Relaxed structures: Ga2S2Se

Hydrostatic pressure was applied to Ga2S2Se. The atoms and the lattice relaxed at each pressure.

Ga2S2Se (P-3m1), unstable to distortion according to a learned potential, relaxed in PBE+D3(BJ) (GPAW) (doubtful):
{"group": "P-3m1", "cell": {"a": 3.689, "c": 9.615}, "sites": [["Ga", "2c", 0, 0, 0.2593], ["S", "2d", "1/3", "2/3", 0.8472], ["Se", "1b", 0, 0, 0.5]]}

Ga2S2Se (P-3m1), at 0.5 GPa, relaxed in PBE+D3(BJ) (GPAW) (doubtful):
{"group": "P-3m1", "cell": {"a": 3.679, "c": 9.539}, "sites": [["Ga", "2c", 0, 0, 0.2577], ["S", "2d", "1/3", "2/3", 0.8499], ["Se", "1b", 0, 0, 0.5]]}

Ga2S2Se (P-3m1), at 1 GPa, relaxed in PBE+D3(BJ) (GPAW) (doubtful):
{"group": "P-3m1", "cell": {"a": 3.67, "c": 9.469}, "sites": [["Ga", "2c", 0, 0, 0.2563], ["S", "2d", "1/3", "2/3", 0.8521], ["Se", "1b", 0, 0, 0.5]]}

Ga2S2Se (P-3m1), at 1.5 GPa, relaxed in PBE+D3(BJ) (GPAW) (doubtful):
{"group": "P-3m1", "cell": {"a": 3.66, "c": 9.426}, "sites": [["Ga", "2c", 0, 0, 0.2555], ["S", "2d", "1/3", "2/3", 0.8537], ["Se", "1b", 0, 0, 0.5]]}

Ga2S2Se (P-3m1), at 2 GPa, relaxed in PBE+D3(BJ) (GPAW) (doubtful):
{"group": "P-3m1", "cell": {"a": 3.651, "c": 9.369}, "sites": [["Ga", "2c", 0, 0, 0.2543], ["S", "2d", "1/3", "2/3", 0.8558], ["Se", "1b", 0, 0, 0.5]]}
